Relaxed structures: amorphous La89Si11 oxynitride with 42% N

A learned potential made each cell by melting and quenching, and DFT then relaxed it at 0 K.

A cell of the glass, with its volume free (La40N24O34Si5), relaxed in r2SCAN+rVV10:
103
Lattice="12.0605 0 0 0 12.0605 0 0 0 12.0605" pbc="T T T"
La 5.726 3.507 0.246
La 6.393 10.322 0.281
La 11.889 11.075 0.252
O 7 1.516 0.407
Si 2.898 8.241 0.419
N 1.909 9.72 0.406
O 10.382 6.523 0.679
O 1.779 3.678 0.804
N 1.881 6.958 1.097
La 6.149 6.775 1.205
N 10.753 3.565 1.313
N 4.304 8.492 1.447
O 7.46 4.607 1.481
La 9.301 8.501 1.633
N 11.619 0.794 1.769
La 0.298 5.404 1.955
N 5.292 11.527 2.156
N 4.475 4.9 2.286
O 11.318 9.489 2.268
O 3.077 0.906 2.356
Si 11.045 2.285 2.462
La 2.896 10.386 2.526
La 7.534 0.908 2.594
N 8.389 10.675 2.681
La 9.223 4.742 2.942
La 2.743 3.275 2.993
N 7.595 7.482 3.064
Si 4.534 0.62 3.164
La 3.463 6.798 3.303
N 9.605 2.058 3.385
N 5.309 2.093 3.536
O 0.211 2.953 3.477
La 10.581 11.368 3.58
La 6.408 9.541 3.672
O 10.724 6.399 3.84
La 6.045 4.365 3.901
N 1.701 5.477 3.919
La 0.234 8.357 4.305
O 1.265 10.548 4.304
O 4.1 11.861 4.551
O 4.159 8.866 4.732
O 8.199 4.574 5.05
O 4.815 5.781 5.227
La 0.8 1.264 5.343
O 10.399 9.052 5.406
O 7.409 0.568 5.5
La 12.023 4.817 5.461
La 8.941 7.135 5.462
La 9.231 2.258 5.766
O 7.201 8.964 5.793
N 10.523 0.007 6.035
La 5.245 1.431 6.129
N 2.782 2.344 6.08
La 2.977 10.443 6.175
O 1.252 8.614 6.447
La 8.588 10.825 6.393
N 11.527 2.774 6.54
La 5.325 7.678 6.568
La 3.447 4.55 6.734
O 10.225 5.825 6.876
O 1.245 5.323 7.359
La 11.657 10.022 7.482
O 1.199 11.883 7.602
O 4.203 11.987 7.58
N 5.409 3.373 7.727
O 8.977 2.464 8.125
La 7.717 4.598 8.127
O 4.223 9.21 8.056
O 4.007 6.35 8.17
O 7.088 7.01 8.16
La 11.099 1.225 8.375
La 1.858 7.309 8.394
La 2.635 1.613 8.527
N 9.331 10.162 8.622
La 11.392 4.597 8.724
La 5.895 11.026 8.874
O 6.308 1.203 9.086
Si 5.645 2.763 9.33
O 0.779 2.659 9.375
N 0.478 9.042 9.448
O 9.389 5.725 9.654
La 8.725 7.919 9.676
La 5.207 7.384 9.97
La 2.496 10.209 10.052
N 6.969 3.617 10.18
O 0.69 5.889 10.243
Si 9.508 10.767 10.241
N 4.261 2.592 10.389
N 10.496 0.063 10.519
La 8.307 1.54 10.454
O 10.346 3.111 10.492
O 7.908 11.145 10.646
N 3.015 7.812 10.79
N 4.758 10.977 10.804
O 1.825 0.347 11.023
O 9.986 9.532 11.331
La 2.744 5.223 11.388
O 5.023 5.644 11.43
La 0.11 7.818 11.423
N 7.127 8.074 11.473
La 0.123 2.298 11.68
La 9.239 4.705 11.688
La 3.851 0.766 11.956

A cell of the glass, with its volume free (La41N25O34Si5), relaxed in r2SCAN+rVV10:
105
Lattice="12.2424 0 0 0 12.2424 0 0 0 12.2424" pbc="T T T"
La 1.064 11.838 0.017
N 1.479 2.874 0.089
O 4.183 4.571 0.074
O 6.762 7.877 0.123
N 6.052 2.442 0.156
La 6.91 10.26 0.458
O 8.089 5.047 0.617
La 3.722 1.983 0.742
La 4.259 7.965 0.82
La 0.567 8.4 0.839
La 9.094 7.161 0.887
La 9.983 11.624 0.922
N 7.775 0.216 0.973
N 11.364 1.363 0.984
La 9.811 3.448 1.344
O 10.954 5.447 1.289
Si 6.746 1.504 1.411
Si 0.589 2.193 1.408
La 6.02 4.566 1.634
La 2.401 4.994 1.569
O 8.794 9.587 1.659
O 11.944 10.542 1.711
O 2.656 9.25 1.876
O 5.391 0.698 2.212
N 1.687 1.075 2.314
O 5.495 9.776 2.314
N 4.305 6.487 2.439
O 0.206 3.444 2.489
N 7.399 2.523 2.659
O 4.078 3.464 2.93
La 3.653 11.198 2.994
N 0.014 7.681 3.152
O 8.849 7.289 3.403
La 11.715 5.527 3.628
La 7.461 11.633 3.55
O 9.923 11.674 3.631
O 9.415 4.747 3.659
La 10.396 9.208 3.657
La 0.168 11.969 3.659
La 6.39 8.225 3.826
La 2.226 8.051 3.985
O 6.937 5.646 4.194
O 1.973 5.383 4.352
Si 8.564 5.99 4.374
La 5.219 1.832 4.508
La 1.615 2.868 4.47
La 8.231 2.976 4.745
La 4.356 5.269 4.667
N 1.745 10.491 4.684
N 4.639 11.872 5.044
O 4.518 7.718 5.065
N 7.594 9.805 5.088
N 7.61 0.703 5.465
N 0.206 1.041 5.879
N 3.389 2.53 5.878
N 10.779 9.788 5.945
N 8.971 6.208 5.998
O 6.226 3.514 6.125
N 12.2 3.947 6.061
La 9.841 11.98 6.061
O 10.005 2.293 6.273
O 1.761 7.716 6.452
Si 11.659 2.39 6.61
La 2.814 0.137 6.656
La 0.798 9.78 6.659
La 8.806 8.62 6.798
La 6.189 11.267 6.819
La 1.502 5.503 7.14
O 3.962 5.623 7.079
La 6.731 5.567 7.249
La 4.079 8.119 7.288
La 10.326 4.924 7.649
O 6.466 7.996 7.567
La 7.784 1.999 7.722
La 4.281 3.072 7.871
N 3.041 10.241 7.872
N 5.693 0.992 8.113
O 8.59 11.442 8.14
O 11.523 2.499 8.31
N 8.283 4.338 8.363
O 2.854 1.419 8.697
O 11.798 6.354 8.933
O 2.264 4.407 9.109
N 8.946 8.918 9.209
O 5.937 5.573 9.645
Si 8.476 10.545 9.584
La 1.252 2.349 9.823
La 11.25 8.673 9.808
La 6.731 7.97 9.937
N 7.98 1.814 10.013
O 4.269 8.132 10.04
La 3.208 10.249 10.11
N 6.848 10.521 10.228
La 10.249 1.405 10.336
O 0.145 0.398 10.396
La 3.621 5.759 10.446
La 6.089 0.629 10.456
La 7.64 4.046 10.669
O 9.563 11.178 10.695
O 1.068 9.762 11.037
O 10.182 3.657 11.205
La 11.918 5.438 11.284
N 10.922 7.572 11.655
O 3.444 12.113 11.805
N 1.953 6.539 12.175

A cell of the glass, with its volume free (La40N24O34Si5), relaxed in r2SCAN+rVV10:
103
Lattice="12.2972 0 0 0 12.2972 0 0 0 12.2972" pbc="T T T"
O 8.929 7.617 0.137
La 0.301 5.959 0.256
La 3.544 8.087 0.308
O 6.363 11.727 0.286
N 5.959 8.582 0.425
N 1.973 3.735 0.833
O 4.446 5.959 0.814
O 8.54 2.152 1.005
O 10.673 4.683 1.113
La 8.174 9.622 1.089
O 10.349 10.904 1.218
La 0.726 11.223 1.327
N 12.105 1.166 1.634
N 5.329 2.044 1.574
La 3.04 1.679 1.669
N 7.439 5.525 1.721
O 3.046 11.444 2.134
La 9.727 0.59 2.335
La 12.291 3.445 2.364
La 9.478 6.182 2.534
La 3.133 5.106 2.613
O 0.774 9.355 2.607
La 5.974 7.126 2.721
La 5.646 12.113 2.752
La 7.021 3.581 2.881
O 0.832 5.745 2.919
O 7.8 11.317 2.918
O 8.749 8.502 3.08
O 3.652 7.636 3.224
N 2.6 2.692 3.711
La 11.097 9.279 3.793
La 2.771 9.724 3.911
N 5.172 4.944 3.95
N 8.809 4.66 4.338
O 6.292 1.591 4.474
O 5.08 10.589 4.495
O 11.926 3.703 4.559
O 10.068 1.063 4.753
O 10.936 7.235 4.863
O 6.513 7.72 4.899
La 7.555 9.857 4.879
La 4.456 3.045 5.185
La 0.488 5.767 5.203
La 1.094 1.866 5.309
N 9.921 10.602 5.527
La 4.44 6.738 5.614
O 2.329 11.796 5.624
La 9.969 3.436 5.746
N 0.709 9.537 5.688
Si 10.401 12.184 5.951
O 2.776 4.983 6.104
La 7.995 6.359 6.182
N 12.085 0.021 6.397
Si 0.999 11.126 6.42
La 7.342 1.345 6.487
N 3.367 8.699 6.557
La 4.374 10.902 6.8
O 6.797 11.351 6.814
O 2.767 2.452 6.924
La 10.919 8.361 7.028
Si 1.73 8.907 7.023
O 8.46 8.635 7.056
N 0.486 3.852 7.156
N 9.526 0.529 7.347
O 5.607 2.463 7.408
Si 2.185 3.995 7.358
N 8.238 4.194 7.395
O 5.784 6.251 7.369
N 0.984 7.592 7.864
N 1.645 10.481 7.922
N 10.106 6.243 8.044
La 8.612 10.641 8.117
La 11.251 1.644 8.469
Si 9.232 4.858 8.634
La 6.229 4.479 8.768
N 2.804 4.427 8.881
La 3.95 1.899 8.992
O 10.376 3.71 9.03
La 3.595 7.152 9.027
La 0.073 5.331 9.057
O 4.62 11.911 9.065
O 10.715 9.498 9.185
La 2.519 11.248 10.049
N 8.365 5.179 10.134
La 0.654 8.688 10.099
La 9.37 7.653 10.175
O 5.136 6.067 10.279
O 5.312 2.996 10.517
N 3.633 9.197 10.468
O 8.185 10.006 10.458
N 10.762 1.228 10.664
O 2.552 1.219 10.846
O 11.482 7.085 10.809
La 5.842 10.232 10.926
O 12.108 4.124 11.103
La 10.507 11.244 11.09
N 2.08 6.691 11.164
La 3.449 4.562 11.323
N 0.478 10.798 11.345
La 9.785 3.544 11.54
La 0.552 1.96 11.676
La 6.808 6.329 11.944
La 6.55 1.655 12.072

A cell of the glass, with its volume free (La41N25O34Si5), relaxed in r2SCAN+rVV10:
105
Lattice="12.4077 0 0 0 12.4077 0 0 0 12.4077" pbc="T T T"
N 6.091 6.883 0.094
O 9.562 6.884 0.276
La 4.176 12.299 0.918
N 0.203 1.939 0.971
N 0.309 7.586 1.005
La 7.777 5.546 1.179
La 1.965 3.392 1.279
O 1.784 11.612 1.31
La 5.286 8.854 1.491
N 6.492 0.19 1.662
N 9.751 3.855 1.775
O 11.318 10.003 1.821
La 11.319 5.936 1.879
La 11.689 12.345 1.915
La 1.323 9.233 2.243
La 7.95 1.954 2.326
O 3.361 1.726 2.385
O 6.412 3.962 2.633
La 9.159 10.581 2.582
N 3.556 7.802 2.726
O 7.073 9.611 2.833
O 0.651 4.481 2.954
O 4.126 10.895 2.985
N 9.9 0.794 3.187
La 4.834 5.894 3.159
O 7.341 6.528 3.163
La 11.12 2.947 3.487
La 2.38 12.288 3.792
O 0.285 11.523 3.852
La 4.877 2.518 4.026
La 6.112 11.707 4.034
O 11.246 6.465 4.388
O 1.156 8.492 4.413
N 7.049 1.642 4.526
La 1.304 6.104 4.688
La 7.309 8.259 4.715
N 9.948 9.026 4.707
La 7.878 4.594 4.781
N 3.751 4.505 4.885
O 8.263 11.057 4.922
La 3.611 8.844 4.996
O 5.37 6.994 5.172
O 3.542 1.111 5.418
N 9.784 3.455 5.364
Si 10.462 7.516 5.414
O 5.671 9.916 5.622
La 9.008 0.996 5.74
La 0.051 10.168 5.711
O 2.419 10.793 5.696
O 9.042 6.629 5.764
Si 9.337 10.198 5.838
La 1.964 2.826 6.214
O 2.821 7.226 6.536
N 0.817 4.805 6.653
N 10.399 11.183 6.672
O 0.594 1.002 6.811
La 4.501 5.598 6.797
O 6.869 5.007 6.866
N 11.32 7.704 6.899
O 8.41 9.29 6.939
La 10.885 4.841 6.968
La 2.497 12.077 7.533
O 7.474 0.053 7.606
La 6.376 10.484 7.751
La 7.942 7.012 8.01
La 1.022 7.301 8.085
N 9.397 1.736 8.266
O 2.882 2.265 8.287
N 0.623 10.471 8.339
La 11.411 0.517 8.459
La 7.678 3.485 8.59
La 10.398 9.598 8.611
O 4.408 11.482 8.755
N 9.229 5.178 8.942
Si 8.287 0.6 8.97
N 6.237 8.426 9.204
O 5.374 3.999 9.336
O 0.279 5.545 9.47
La 4.731 1.69 9.686
N 9.1 11.686 9.747
La 1.523 3.605 9.79
O 9.217 7.994 9.835
N 7.072 1.311 10
O 3.14 7.265 10.047
Si 0.495 9.987 9.991
O 0.063 1.884 10.231
N 12.352 8.357 10.169
La 4.039 9.512 10.167
La 10.615 6.173 10.443
La 4.716 5.694 10.822
O 1.862 10.374 10.844
N 11.599 10.982 10.752
La 7.42 8.52 11.25
Si 10.009 11.534 11.218
O 3.275 1.088 11.435
La 1.135 0.205 11.634
N 2.778 4.552 11.615
La 1.392 6.618 11.592
La 7.171 11.99 11.854
N 5.374 10.314 11.952
O 10.192 0.529 12.085
La 10.898 2.823 12.114
O 12.048 4.872 12.183
La 10.975 8.874 12.296
N 9.063 10.489 12.277

A cell of the glass, with its volume free (La41N25O34Si5), relaxed in r2SCAN+rVV10:
105
Lattice="12.2846 0 0 0 12.2846 0 0 0 12.2846" pbc="T T T"
O 4.093 10.535 0.004
Si 5.636 11.161 0.122
O 8.594 0.953 0.713
O 7.994 3.948 0.701
O 6.726 6.734 0.715
N 6.584 9.888 0.797
La 1.675 6.579 0.884
N 11.923 4.734 1.137
La 10.094 2.827 1.158
O 5.098 3.15 1.223
N 12.067 7.853 1.218
O 5.606 0.08 1.293
N 11.484 0.872 1.417
La 1.58 0.602 1.614
N 3.769 7.715 1.554
O 1.68 10.55 1.934
La 6.302 4.86 2.227
La 10.348 6.447 2.245
La 11.459 10.012 2.3
La 7.947 11.621 2.269
La 4.05 10.171 2.484
La 6.909 8.162 2.728
O 9.197 8.894 2.838
Si 11.146 0.825 3.112
Si 3.617 7.058 3.136
La 5.077 1.535 3.173
N 2.389 5.824 3.265
La 0.612 4.109 3.403
O 9.971 11.953 3.386
O 8.119 6.086 3.466
O 3.467 12.183 3.636
N 10.583 2.374 3.746
N 0.324 0.348 3.836
N 5.082 6.591 3.928
N 6.962 0.53 3.985
O 2.954 8.43 3.98
N 11.52 5.795 4.228
O 5.738 9.671 4.173
O 5.917 3.627 4.272
N 12.022 9.186 4.38
La 1.564 10.786 4.684
La 8.591 1.869 5.005
La 3.845 4.7 5.242
La 0.942 7.321 5.164
La 9.87 8.739 5.234
N 1.798 3.351 5.531
La 7.231 5.56 5.57
La 12.083 1.575 5.883
La 6.402 11.29 5.898
La 4.229 8.247 5.983
La 10.475 5.021 6.216
O 8.399 10.094 6.317
O 1.3 12.223 6.525
O 2.04 9.289 6.632
O 9.814 0.871 6.741
O 8.19 3.609 6.674
La 3.183 1.479 6.846
N 9.083 6.929 6.797
O 2.918 6.323 6.852
O 5.839 6.661 6.97
N 5.242 0.684 7.185
O 12.257 6.361 7.318
O 5.234 9.732 7.342
O 4.244 3.641 7.457
N 11.599 3.395 7.603
O 11.294 9.557 7.639
La 1.39 4.463 7.702
La 7.219 8.381 8.011
La 6.353 2.563 8.113
La 9.613 11.098 8.104
La 1.038 10.734 8.236
O 7.143 11.171 8.606
La 10.743 7.611 8.733
La 10.028 2.199 8.826
O 2.642 0.475 8.916
La 4.908 5.634 8.951
La 4.508 11.193 9.089
La 2.078 7.513 9.177
O 9.041 8.977 9.247
O 11.401 0.244 9.284
N 7.79 1.423 9.666
N 2.669 9.623 9.718
N 6.517 7.222 10.03
Si 7.417 12.08 9.958
O 1.563 3.924 10.093
La 1.166 1.577 10.339
N 5.791 3.892 10.365
O 8.734 11.313 10.606
N 3.423 6.349 10.835
N 0.314 7.637 10.754
N 6.038 11.917 10.949
O 10.894 2.771 11.055
La 11.859 4.886 11.143
La 7.77 5.627 11.243
La 8.517 9.091 11.49
La 3.67 3.919 11.638
N 9.981 6.933 11.579
La 10.698 12.125 11.635
O 0.885 11.948 11.676
La 4.965 7.994 11.768
Si 11.341 8.036 11.916
N 10.84 9.721 11.943
La 1.65 9.863 11.866
La 6.73 2.028 11.961
O 2.377 2.109 12.239

A cell of the glass, with its volume free (La40N24O34Si5), relaxed in r2SCAN+rVV10:
103
Lattice="12.228 0 0 0 12.228 0 0 0 12.228" pbc="T T T"
La 9.041 7.36 0.047
La 1.577 2.284 0.179
La 4.651 8.406 0.599
La 1.819 10.981 0.642
La 6.818 4.423 0.697
La 8.565 1.423 0.803
O 1.468 4.617 0.831
La 11.247 4.507 1.199
O 3.558 6.516 1.197
O 11.395 7.002 1.185
La 5.008 0.607 1.251
O 8.894 3.676 1.589
La 7.63 10.373 1.634
O 9.977 11.605 1.679
O 3.396 2.311 1.762
O 2.958 9.39 1.956
La 1.494 7.409 2.149
O 1.12 0.384 2.201
N 7.111 0.366 2.272
O 8.665 8.341 2.308
La 3.48 4.601 2.447
O 5.779 8.982 2.724
N 5.962 5.071 2.892
O 11.345 2.866 3.003
La 11.188 0.494 3.379
N 4.39 0 3.526
La 10.562 7.971 3.517
La 7 7.139 3.6
O 0.448 8.857 3.691
La 2.591 1.284 3.818
N 1.905 5.795 3.785
La 9.142 3.688 3.957
La 4.022 10.033 4.076
N 10.036 5.848 4.263
La 6.695 0.817 4.542
Si 5.722 4.4 4.474
O 4.219 3.528 4.561
N 6.939 3.225 4.807
La 0.053 4.538 4.966
N 9.259 0.395 5.064
O 0.483 1.032 5.323
O 2.215 11.238 5.442
N 5.542 5.702 5.634
O 7.923 7.974 5.559
O 5.876 10.335 5.795
La 2.858 6.089 5.921
La 0.715 9.168 6.031
La 8.482 10.385 5.987
O 10.452 3.483 6.078
Si 1.344 0.077 6.414
N 0.325 6.589 6.394
O 3.393 8.391 6.384
N 10.486 9.053 6.35
O 1.836 3.929 6.501
La 9.871 6.687 6.653
La 5.831 7.943 6.68
O 5.699 1.327 6.898
La 10.512 1.337 6.895
La 3.905 2.891 6.901
La 7.259 3.626 7.092
N 2.577 0.951 7.278
N 0.211 11.504 7.419
La 4.557 11.618 7.37
O 8.196 5.557 8.079
Si 0.482 6.747 8.106
O 8.755 2.432 8.31
N 8.515 10.962 8.295
La 10.783 9.962 8.509
O 5.448 3.824 8.593
O 2.028 6.094 8.591
N 0.572 8.395 8.591
La 0.878 3.818 8.704
N 11.516 5.802 8.941
N 5.592 8.065 8.993
O 11.698 1.901 9.103
La 3.077 8.515 9.058
N 3.339 10.818 9.332
La 1.393 0.019 9.439
La 7.822 0.666 9.473
La 9.724 4.392 9.697
La 6.4 5.906 9.666
O 5.454 0.102 9.784
La 7.204 9.658 10.187
N 2.464 3.277 10.33
La 4.687 2.555 10.43
Si 4.194 11.559 10.6
Si 11.183 1.832 10.712
N 9.737 8.911 10.718
N 9.673 1.115 10.852
La 0.001 7.996 10.953
N 8.192 5.413 11.181
O 2.48 7.868 11.249
La 2.762 5.524 11.272
N 0.363 10.18 11.311
O 0.05 0.745 11.376
N 11.407 3.357 11.424
O 4.994 4.818 11.35
N 3.232 0.457 11.477
O 4.868 10.554 11.74
La 10.436 11.115 11.693
O 7.867 11.348 11.724
O 6.949 8.359 12.139
O 6.413 2.23 12.157
